Relaxed structures from a DFT study of Al(CH3CH(CH2)CH3)3 adsorbed on Al/Ni-terminated NiAl(110)

They can include metastable forms and reference structures, such as a clean host or a free molecule. Learned potentials proposed many of the starting structures, and made any amorphous part.

A slab (Al57C12H27Ni56), relaxed in rev-vdW-DF2 with the first 56 atoms held:
152
Lattice="14.112 0 0 -4.704 11.6418 0 0 0 25" pbc="T T F"
Ni 0 0 6
Ni 7.056 0 6
Al 4.704 0.832 6
Al 11.76 0.832 6
Ni 2.352 1.663 6
Ni 9.408 1.663 6
Al 0 2.495 6
Al 7.056 2.495 6
Ni 4.704 3.326 6
Ni 11.76 3.326 6
Al 2.352 4.158 6
Al 9.408 4.158 6
Ni 0 4.989 6
Ni 7.056 4.989 6
Al -2.352 5.821 6
Al 4.704 5.821 6
Ni 2.352 6.652 6
Ni 9.408 6.652 6
Al 0 7.484 6
Al 7.056 7.484 6
Ni -2.352 8.316 6
Ni 4.704 8.316 6
Al 2.352 9.147 6
Al 9.408 9.147 6
Ni 0 9.979 6
Ni 7.056 9.979 6
Al -2.352 10.81 6
Al 4.704 10.81 6
Ni 3.528 0 8.037
Ni 10.584 0 8.037
Al 1.176 0.832 8.037
Al 8.232 0.832 8.037
Ni 5.88 1.663 8.037
Ni 12.936 1.663 8.037
Al 3.528 2.495 8.037
Al 10.584 2.495 8.037
Ni 1.176 3.326 8.037
Ni 8.232 3.326 8.037
Al -1.176 4.158 8.037
Al 5.88 4.158 8.037
Ni 3.528 4.989 8.037
Ni 10.584 4.989 8.037
Al 1.176 5.821 8.037
Al 8.232 5.821 8.037
Ni -1.176 6.652 8.037
Ni 5.88 6.652 8.037
Al 3.528 7.484 8.037
Al 10.584 7.484 8.037
Ni 1.176 8.316 8.037
Ni 8.232 8.316 8.037
Al -1.176 9.147 8.037
Al 5.88 9.147 8.037
Ni -3.528 9.979 8.037
Ni 3.528 9.979 8.037
Al 1.176 10.81 8.037
Al 8.232 10.81 8.037
Ni 0.01 0.003 10.028
Ni 7.049 0.008 10.044
Ni 2.35 1.665 10.036
Ni 0.007 4.996 10.027
Ni 7.055 4.976 10.037
Ni 2.353 6.655 10.044
Ni 9.412 6.662 10.033
Ni -2.351 8.318 10.043
Ni 4.698 8.317 10.043
Ni -0.004 9.977 10.037
Ni 7.048 9.974 10.027
Al 4.699 0.831 10.074
Al 11.758 0.831 10.084
Ni 9.425 1.699 10.104
Al -0.001 2.504 10.055
Al 7.051 2.49 10.075
Ni 4.702 3.322 10.053
Ni 11.724 3.307 10.12
Al 2.353 4.161 10.072
Al 9.405 4.163 10.077
Al -2.344 5.823 10.057
Al 4.7 5.821 10.068
Al 0.001 7.486 10.071
Al 7.052 7.484 10.065
Al 2.348 9.149 10.072
Al 9.409 9.152 10.069
Al -2.351 10.81 10.07
Al 4.694 10.816 10.055
Ni 5.853 1.653 12.013
Ni 12.974 1.667 11.97
Ni 1.169 3.324 11.988
Ni 8.22 3.36 12.043
Ni 3.528 4.993 11.999
Ni 10.596 5.022 11.964
Ni -1.18 6.662 11.994
Ni 5.867 6.667 11.986
Ni 1.173 8.309 11.997
Ni 8.231 8.317 11.988
Ni -3.527 9.983 11.995
Ni 3.527 9.986 11.994
Ni -1.181 11.636 11.996
Ni 5.86 11.621 11.972
Al 1.185 0.83 12.196
Al 8.229 0.837 12.154
Al 3.505 2.497 12.183
Al -1.153 4.182 12.152
Al 5.879 4.178 12.171
Al 1.174 5.819 12.199
Al 8.217 5.835 12.15
Al 3.522 7.489 12.2
Al 10.584 7.496 12.193
Al 5.879 9.145 12.191
Al -1.175 9.15 12.203
Al 1.171 10.793 12.18
Al 8.232 10.805 12.157
Al 10.567 2.481 12.563
H 5.907 1.609 14.137
H 12.699 1.345 14.349
Al 8.321 3.529 14.443
C 10.983 2.633 14.595
H 5.955 11.534 14.598
H 11.44 3.637 14.683
H 8.163 6.052 14.803
H 9.832 5.512 14.866
C 11.951 1.567 15.146
H 8.143 1.094 15.218
C 6.064 1.688 15.252
H 10.128 2.651 15.309
H 5.402 3.782 15.282
C 8.823 5.29 15.272
H 1.563 11.164 15.435
C 11.219 0.269 15.473
C 7.546 1.993 15.476
H 4.093 2.597 15.495
H 4.59 0.109 15.591
C 5.148 2.808 15.737
C 5.641 0.338 15.832
H 7.215 11.121 15.789
H -0.819 2.998 16.104
H 10.492 0.428 16.288
C 12.729 2.087 16.357
H 7.727 2.171 16.555
H 13.446 1.333 16.718
H 5.222 2.928 16.831
C 8.818 5.534 16.794
H 5.75 0.337 16.929
H 6.699 6.066 16.85
H 9.156 6.576 16.958
H 10.819 4.718 17.125
H 12.046 2.33 17.188
H 7.041 4.383 17.314
H 9.502 3.564 17.447
C 7.411 5.417 17.383
C 9.801 4.623 17.531
H 7.402 5.703 18.446
H 9.838 4.869 18.603

A slab (Al57C12H27Ni56), relaxed in rev-vdW-DF2 with the first 56 atoms held:
152
Lattice="14.112 0 0 -4.704 11.6418 0 0 0 25" pbc="T T F"
Ni 0 0 6
Ni 7.056 0 6
Al 4.704 0.832 6
Al 11.76 0.832 6
Ni 2.352 1.663 6
Ni 9.408 1.663 6
Al 0 2.495 6
Al 7.056 2.495 6
Ni 4.704 3.326 6
Ni 11.76 3.326 6
Al 2.352 4.158 6
Al 9.408 4.158 6
Ni 0 4.989 6
Ni 7.056 4.989 6
Al -2.352 5.821 6
Al 4.704 5.821 6
Ni 2.352 6.652 6
Ni 9.408 6.652 6
Al 0 7.484 6
Al 7.056 7.484 6
Ni -2.352 8.316 6
Ni 4.704 8.316 6
Al 2.352 9.147 6
Al 9.408 9.147 6
Ni 0 9.979 6
Ni 7.056 9.979 6
Al -2.352 10.81 6
Al 4.704 10.81 6
Ni 3.528 0 8.037
Ni 10.584 0 8.037
Al 1.176 0.832 8.037
Al 8.232 0.832 8.037
Ni 5.88 1.663 8.037
Ni 12.936 1.663 8.037
Al 3.528 2.495 8.037
Al 10.584 2.495 8.037
Ni 1.176 3.326 8.037
Ni 8.232 3.326 8.037
Al -1.176 4.158 8.037
Al 5.88 4.158 8.037
Ni 3.528 4.989 8.037
Ni 10.584 4.989 8.037
Al 1.176 5.821 8.037
Al 8.232 5.821 8.037
Ni -1.176 6.652 8.037
Ni 5.88 6.652 8.037
Al 3.528 7.484 8.037
Al 10.584 7.484 8.037
Ni 1.176 8.316 8.037
Ni 8.232 8.316 8.037
Al -1.176 9.147 8.037
Al 5.88 9.147 8.037
Ni -3.528 9.979 8.037
Ni 3.528 9.979 8.037
Al 1.176 10.81 8.037
Al 8.232 10.81 8.037
Ni 2.343 1.655 10.034
Ni 9.413 1.661 10.031
Ni 4.712 3.333 10.025
Ni 11.762 3.326 10.047
Ni -0.005 4.99 10.042
Ni 7.061 4.992 10.047
Ni 9.409 6.648 10.044
Ni 2.348 6.653 10.039
Ni -2.353 8.307 10.033
Ni 4.707 8.318 10.038
Ni 7.058 9.983 10.04
Ni 9.401 11.639 10.04
Al 4.698 0.836 10.077
Al 11.76 0.833 10.071
Al -0.004 2.495 10.072
Al 7.067 2.495 10.054
Al 2.35 4.152 10.065
Al 9.411 4.155 10.074
Al 4.711 5.819 10.066
Al 11.758 5.817 10.071
Al 0.005 7.493 10.084
Al 7.062 7.486 10.069
Al 2.356 9.146 10.056
Al 9.407 9.144 10.072
Ni 0.028 9.996 10.095
Al -2.355 10.8 10.059
Al 4.694 10.807 10.087
Ni 2.325 11.622 10.095
Ni 3.492 0 11.979
Ni 5.898 1.685 11.961
Ni 12.931 1.666 11.997
Ni 1.177 3.327 11.992
Ni 8.228 3.326 11.994
Ni 3.53 4.979 11.978
Ni 10.583 4.985 11.999
Ni -1.182 6.636 11.992
Ni 5.896 6.649 11.992
Ni 8.238 8.311 11.998
Ni 1.249 8.357 12.025
Ni 3.468 9.938 12.026
Ni -3.53 9.978 11.989
Ni 5.891 11.639 11.992
Al 3.557 7.449 12.145
Al 1.157 0.837 12.187
Al 8.25 0.835 12.155
Al 3.532 2.502 12.167
Al 10.579 2.492 12.203
Al -1.176 4.154 12.206
Al 5.878 4.157 12.199
Al 1.175 5.827 12.171
Al 8.24 5.818 12.203
Al 10.588 7.483 12.202
Al -1.18 9.12 12.15
Al 5.888 9.144 12.172
Al 8.233 10.807 12.204
Al 1.125 10.853 12.497
H 3.732 0.084 14.097
H 1.573 5.95 14.402
Al 2.195 9.168 14.354
H 6.325 0.392 14.594
H 4.55 10.385 14.627
C 1.026 11.106 14.696
H -1.278 9.458 15.031
C -0.432 11.475 15.048
H 0.109 7.858 15.136
H 4.549 8.702 15.117
C 3.97 9.643 15.2
H 3.759 6.608 15.321
H 4.726 1.941 15.391
C 1.17 7.805 15.43
C 1.589 6.333 15.456
H 1.452 10.668 15.629
C -1.212 10.337 15.693
H -0.429 5.583 15.812
C 4.232 1.101 15.905
H -2.243 10.655 15.916
H 3.263 5.039 15.987
C 3.013 6.111 15.961
H 3.193 1.396 16.125
H 7.94 0.49 16.209
H 0.858 4.4 16.174
C 0.586 5.468 16.223
H 9.692 0.308 16.429
H 1.216 8.193 16.471
H -0.74 10.01 16.633
C 3.898 10.089 16.682
C 4.005 11.613 16.8
H 4.752 0.941 16.864
H 3.125 6.513 16.982
H 5.991 9.694 17.116
H 2.929 9.782 17.13
H 0.555 5.764 17.285
H 4.915 8.322 17.473
C 5 9.418 17.511
H 8.61 0.301 17.846
H 4.954 9.729 18.567

A slab (Al57C12H27Ni56), relaxed in rev-vdW-DF2 with the first 56 atoms held:
152
Lattice="14.112 0 0 -4.704 11.6418 0 0 0 25" pbc="T T F"
Ni 0 0 6
Ni 7.056 0 6
Al 4.704 0.832 6
Al 11.76 0.832 6
Ni 2.352 1.663 6
Ni 9.408 1.663 6
Al 0 2.495 6
Al 7.056 2.495 6
Ni 4.704 3.326 6
Ni 11.76 3.326 6
Al 2.352 4.158 6
Al 9.408 4.158 6
Ni 0 4.989 6
Ni 7.056 4.989 6
Al -2.352 5.821 6
Al 4.704 5.821 6
Ni 2.352 6.652 6
Ni 9.408 6.652 6
Al 0 7.484 6
Al 7.056 7.484 6
Ni -2.352 8.316 6
Ni 4.704 8.316 6
Al 2.352 9.147 6
Al 9.408 9.147 6
Ni 0 9.979 6
Ni 7.056 9.979 6
Al -2.352 10.81 6
Al 4.704 10.81 6
Ni 3.528 0 8.037
Ni 10.584 0 8.037
Al 1.176 0.832 8.037
Al 8.232 0.832 8.037
Ni 5.88 1.663 8.037
Ni 12.936 1.663 8.037
Al 3.528 2.495 8.037
Al 10.584 2.495 8.037
Ni 1.176 3.326 8.037
Ni 8.232 3.326 8.037
Al -1.176 4.158 8.037
Al 5.88 4.158 8.037
Ni 3.528 4.989 8.037
Ni 10.584 4.989 8.037
Al 1.176 5.821 8.037
Al 8.232 5.821 8.037
Ni -1.176 6.652 8.037
Ni 5.88 6.652 8.037
Al 3.528 7.484 8.037
Al 10.584 7.484 8.037
Ni 1.176 8.316 8.037
Ni 8.232 8.316 8.037
Al -1.176 9.147 8.037
Al 5.88 9.147 8.037
Ni -3.528 9.979 8.037
Ni 3.528 9.979 8.037
Al 1.176 10.81 8.037
Al 8.232 10.81 8.037
Al 4.69 0.812 10.043
Al 11.774 0.833 10.047
Ni 2.352 1.661 10.041
Ni 4.703 3.316 10.032
Ni 11.765 3.353 10.026
Ni 0.005 4.992 10.043
Ni 2.349 6.647 10.048
Ni -2.34 8.313 10.04
Ni 4.705 8.308 10.037
Ni 0.001 9.965 10.033
Ni 7.069 9.97 10.032
Ni -4.696 11.639 10.039
Ni 7.073 0.017 10.101
Ni 9.392 1.642 10.104
Al 0.006 2.494 10.06
Al 7.07 2.489 10.119
Al 9.4 4.136 10.097
Al 2.353 4.156 10.07
Ni 7.066 4.967 10.053
Al -2.344 5.828 10.066
Al 4.707 5.816 10.069
Ni 9.419 6.63 10.05
Al 0.002 7.478 10.077
Al 7.06 7.476 10.068
Al 2.352 9.143 10.069
Al 9.415 9.139 10.069
Al -2.351 10.804 10.067
Al 4.712 10.798 10.076
Ni 5.758 1.623 11.958
Ni 12.969 1.646 11.979
Ni 1.17 3.319 11.993
Ni 3.514 4.991 11.995
Ni -1.165 6.645 12.014
Ni 5.891 6.654 11.995
Ni 1.18 8.296 12.001
Ni 8.244 8.305 11.993
Ni -3.514 9.972 11.994
Ni 3.53 9.964 11.995
Ni -1.185 11.628 11.991
Ni 5.933 11.631 11.962
Al 10.666 2.496 12.098
Ni 8.257 3.322 12.126
Al 5.844 4.171 12.141
Ni 10.602 5.004 12.054
Al 8.231 5.815 12.15
Al 1.186 0.82 12.206
Al 3.494 2.499 12.2
Al -1.158 4.149 12.162
Al 1.177 5.811 12.208
Al 3.539 7.479 12.196
Al 10.603 7.485 12.152
Al -1.168 9.142 12.206
Al 5.887 9.146 12.195
Al 1.164 10.774 12.166
Al 8.252 10.799 12.196
Al 8.281 0.787 12.315
H 8.169 3.058 13.98
C 8.138 1.924 14.06
H 6.018 1.501 14.251
H 8.846 7.827 14.307
Al 10.461 5.022 14.423
H 9.07 1.692 14.61
C 6.901 1.594 14.926
H 11.631 2.803 14.908
H 2.591 11.081 14.924
H -1.353 4.134 14.992
H 8.084 5.592 15.192
H -2.953 7.855 15.299
H 6.398 3.667 15.397
C 11.762 3.808 15.358
C 8.987 7.553 15.38
C 9.067 6.023 15.473
C 7.085 0.254 15.636
H 6.837 7.671 15.727
H 10.235 9.316 15.706
C 6.587 2.714 15.919
C 10.276 8.225 15.852
H 7.701 9.205 16.011
C 7.768 8.11 16.12
H 1.482 11.625 16.21
H 7.935 0.305 16.337
H 5.692 2.476 16.515
H 9.214 5.739 16.533
H 7.429 2.869 16.613
C 11.81 3.677 16.889
H 10.451 8.029 16.923
H 10.332 2.072 16.982
H 12.637 2.981 17.134
H 9.653 3.696 17.247
H -1.046 5.439 17.174
H 7.825 7.877 17.197
C 10.526 3.053 17.444
H 11.329 5.747 17.397
C -1.982 5.011 17.566
H 10.592 2.906 18.533
H -1.867 4.889 18.654

A slab (Al57C12H27Ni56), relaxed in rev-vdW-DF2 with the first 56 atoms held:
152
Lattice="14.112 0 0 -4.704 11.6418 0 0 0 25" pbc="T T F"
Ni 0 0 6
Ni 7.056 0 6
Al 4.704 0.832 6
Al 11.76 0.832 6
Ni 2.352 1.663 6
Ni 9.408 1.663 6
Al 0 2.495 6
Al 7.056 2.495 6
Ni 4.704 3.326 6
Ni 11.76 3.326 6
Al 2.352 4.158 6
Al 9.408 4.158 6
Ni 0 4.989 6
Ni 7.056 4.989 6
Al -2.352 5.821 6
Al 4.704 5.821 6
Ni 2.352 6.652 6
Ni 9.408 6.652 6
Al 0 7.484 6
Al 7.056 7.484 6
Ni -2.352 8.316 6
Ni 4.704 8.316 6
Al 2.352 9.147 6
Al 9.408 9.147 6
Ni 0 9.979 6
Ni 7.056 9.979 6
Al -2.352 10.81 6
Al 4.704 10.81 6
Ni 3.528 0 8.037
Ni 10.584 0 8.037
Al 1.176 0.832 8.037
Al 8.232 0.832 8.037
Ni 5.88 1.663 8.037
Ni 12.936 1.663 8.037
Al 3.528 2.495 8.037
Al 10.584 2.495 8.037
Ni 1.176 3.326 8.037
Ni 8.232 3.326 8.037
Al -1.176 4.158 8.037
Al 5.88 4.158 8.037
Ni 3.528 4.989 8.037
Ni 10.584 4.989 8.037
Al 1.176 5.821 8.037
Al 8.232 5.821 8.037
Ni -1.176 6.652 8.037
Ni 5.88 6.652 8.037
Al 3.528 7.484 8.037
Al 10.584 7.484 8.037
Ni 1.176 8.316 8.037
Ni 8.232 8.316 8.037
Al -1.176 9.147 8.037
Al 5.88 9.147 8.037
Ni -3.528 9.979 8.037
Ni 3.528 9.979 8.037
Al 1.176 10.81 8.037
Al 8.232 10.81 8.037
Ni 2.358 1.669 10.031
Ni 9.413 1.652 10.038
Ni 4.707 3.329 10.044
Ni 11.764 3.326 10.043
Ni 0 4.991 10.043
Ni 7.054 4.99 10.045
Ni 2.348 6.651 10.036
Ni 9.404 6.65 10.037
Ni -2.345 8.315 10.03
Ni 4.7 8.323 10.049
Ni -0.005 9.979 10.039
Al 4.706 0.834 10.073
Al 11.759 0.833 10.067
Al 0.008 2.497 10.059
Al 7.057 2.496 10.072
Al 2.354 4.16 10.072
Al 9.407 4.158 10.07
Al -2.353 5.822 10.073
Al 4.702 5.823 10.073
Al -0.002 7.484 10.071
Al 7.05 7.485 10.062
Al 2.347 9.147 10.075
Al 9.408 9.143 10.071
Ni 7.067 9.995 10.063
Al -2.352 10.816 10.06
Al 4.7 10.806 10.076
Ni 2.351 11.64 10.053
Ni 9.383 11.624 10.095
Ni 10.596 0.024 12.017
Ni 5.885 1.666 11.999
Ni 12.945 1.673 11.966
Ni 1.173 3.337 11.994
Ni 8.229 3.339 11.994
Ni 3.525 4.984 11.997
Ni 10.583 4.989 11.995
Ni -1.179 6.657 11.995
Ni 5.88 6.665 11.998
Ni 1.164 8.312 11.994
Ni 8.228 8.316 11.976
Ni -3.527 9.99 11.972
Ni 3.504 9.973 12.014
Ni -1.186 11.641 11.991
Al 8.242 0.849 12.178
Al 1.195 0.859 12.158
Al 3.53 2.494 12.199
Al 10.572 2.499 12.182
Al -1.175 4.164 12.193
Al 5.878 4.165 12.2
Al 1.175 5.825 12.202
Al 8.232 5.828 12.201
Al 3.519 7.468 12.177
Al 10.582 7.489 12.183
Al -1.185 9.149 12.201
Al 5.887 9.159 12.166
Al 1.152 10.813 12.184
Al 8.208 10.797 12.447
H 3.634 9.978 14.064
H 9.454 10.723 14.161
Al 6.452 11.497 14.501
H 11.754 2.301 14.648
C 8.567 11.084 14.736
H 13.525 0.506 14.916
H 5.774 9.012 14.965
H 10.086 2.137 15.197
H 7.877 8.428 15.152
C 3.862 9.984 15.174
H 8.292 0.515 15.273
C 11.098 1.697 15.31
H 3.673 7.811 15.299
H 9.645 8.512 15.261
C 5.384 9.987 15.32
H 2.137 8.687 15.54
H 2.105 11.217 15.572
C 3.221 8.716 15.739
C 3.195 11.236 15.736
C 8.709 8.769 15.785
C 8.657 10.273 16.055
H 12.523 3.843 16.336
H -3.303 10.522 16.267
H 5.625 10.002 16.403
H 8.683 8.198 16.726
H 7.77 10.483 16.682
C 11.572 1.919 16.76
H 3.372 8.663 16.83
C -4.219 10.715 16.849
H 3.372 11.316 16.822
H 12.551 1.419 16.893
H 10.844 3.967 16.91
C 11.789 3.413 17.036
H 0.453 0.148 17.082
H 10.472 0.242 17.648
H 9.606 1.793 17.683
C 10.6 1.326 17.782
H 9.969 10.162 17.799
H 12.152 3.587 18.061
H 10.952 1.5 18.811

A slab (Al57C12H27Ni56), relaxed in rev-vdW-DF2 with the first 56 atoms held:
152
Lattice="14.112 0 0 -4.704 11.6418 0 0 0 25" pbc="T T F"
Ni 0 0 6
Ni 7.056 0 6
Al 4.704 0.832 6
Al 11.76 0.832 6
Ni 2.352 1.663 6
Ni 9.408 1.663 6
Al 0 2.495 6
Al 7.056 2.495 6
Ni 4.704 3.326 6
Ni 11.76 3.326 6
Al 2.352 4.158 6
Al 9.408 4.158 6
Ni 0 4.989 6
Ni 7.056 4.989 6
Al -2.352 5.821 6
Al 4.704 5.821 6
Ni 2.352 6.652 6
Ni 9.408 6.652 6
Al 0 7.484 6
Al 7.056 7.484 6
Ni -2.352 8.316 6
Ni 4.704 8.316 6
Al 2.352 9.147 6
Al 9.408 9.147 6
Ni 0 9.979 6
Ni 7.056 9.979 6
Al -2.352 10.81 6
Al 4.704 10.81 6
Ni 3.528 0 8.037
Ni 10.584 0 8.037
Al 1.176 0.832 8.037
Al 8.232 0.832 8.037
Ni 5.88 1.663 8.037
Ni 12.936 1.663 8.037
Al 3.528 2.495 8.037
Al 10.584 2.495 8.037
Ni 1.176 3.326 8.037
Ni 8.232 3.326 8.037
Al -1.176 4.158 8.037
Al 5.88 4.158 8.037
Ni 3.528 4.989 8.037
Ni 10.584 4.989 8.037
Al 1.176 5.821 8.037
Al 8.232 5.821 8.037
Ni -1.176 6.652 8.037
Ni 5.88 6.652 8.037
Al 3.528 7.484 8.037
Al 10.584 7.484 8.037
Ni 1.176 8.316 8.037
Ni 8.232 8.316 8.037
Al -1.176 9.147 8.037
Al 5.88 9.147 8.037
Ni -3.528 9.979 8.037
Ni 3.528 9.979 8.037
Al 1.176 10.81 8.037
Al 8.232 10.81 8.037
Ni 0.01 0.003 10.028
Ni 7.049 0.008 10.045
Ni 2.35 1.666 10.036
Ni 0.007 4.997 10.026
Ni 7.054 4.976 10.037
Ni 2.353 6.656 10.044
Ni 9.411 6.663 10.031
Ni -2.352 8.319 10.043
Ni 4.699 8.318 10.043
Ni -0.005 9.977 10.036
Ni 7.048 9.976 10.027
Al 4.699 0.831 10.073
Al 11.759 0.832 10.084
Ni 9.425 1.7 10.104
Al -0.001 2.504 10.056
Al 7.05 2.489 10.072
Ni 4.702 3.323 10.053
Ni 11.723 3.308 10.123
Al 2.353 4.161 10.072
Al 9.404 4.164 10.079
Al -2.343 5.824 10.056
Al 4.699 5.822 10.068
Al 0.001 7.487 10.071
Al 7.052 7.485 10.065
Al 2.348 9.149 10.072
Al 9.408 9.153 10.069
Al -2.352 10.811 10.07
Al 4.694 10.817 10.056
Ni 5.855 1.651 12.012
Ni 12.975 1.669 11.973
Ni 1.17 3.325 11.988
Ni 8.21 3.358 12.042
Ni 3.527 4.994 11.999
Ni 10.598 5.028 11.962
Ni -1.181 6.664 11.994
Ni 5.867 6.668 11.985
Ni 1.172 8.309 11.997
Ni 8.23 8.317 11.988
Ni -3.528 9.985 11.995
Ni 3.528 9.986 11.994
Ni -1.181 11.636 11.995
Ni 5.862 11.624 11.974
Al -1.151 4.185 12.149
Al 8.218 5.835 12.148
Al 1.186 0.831 12.195
Al 8.232 0.836 12.154
Al 3.506 2.497 12.184
Al 5.875 4.178 12.172
Al 1.173 5.82 12.199
Al 3.522 7.49 12.2
Al 10.584 7.498 12.194
Al 5.879 9.148 12.193
Al -1.175 9.152 12.203
Al 1.171 10.791 12.176
Al 8.232 10.806 12.159
Al 10.561 2.487 12.558
H 5.919 1.531 14.132
H 12.741 1.449 14.319
Al 8.269 3.511 14.442
C 10.979 2.673 14.584
H 6.062 11.567 14.648
H 11.382 3.699 14.669
H 8.069 6.032 14.784
H 9.745 5.519 14.879
C 12.004 1.658 15.131
H 8.172 1.074 15.219
C 6.074 1.599 15.248
H 10.121 2.644 15.293
H 5.338 3.667 15.305
C 8.734 5.284 15.269
H 1.649 11.081 15.399
C 11.335 0.339 15.5
C 7.546 1.952 15.477
H 4.073 2.432 15.498
H -0.048 11.608 15.569
C 5.118 2.679 15.747
C 5.7 0.227 15.809
H 7.371 11.226 15.81
H -0.79 3.156 16.017
H 10.626 0.485 16.333
C 12.793 2.236 16.309
H 7.718 2.134 16.556
H -0.57 1.513 16.672
H 5.186 2.786 16.842
C 8.698 5.536 16.788
H 6.568 6.025 16.806
H 5.812 0.215 16.906
H 9.012 6.585 16.953
H 12.122 2.48 17.148
H 10.71 4.765 17.155
H 6.935 4.351 17.282
C 7.284 5.393 17.354
H 9.414 3.583 17.456
C 9.687 4.647 17.544
H 7.25 5.682 18.415
H 9.701 4.896 18.617
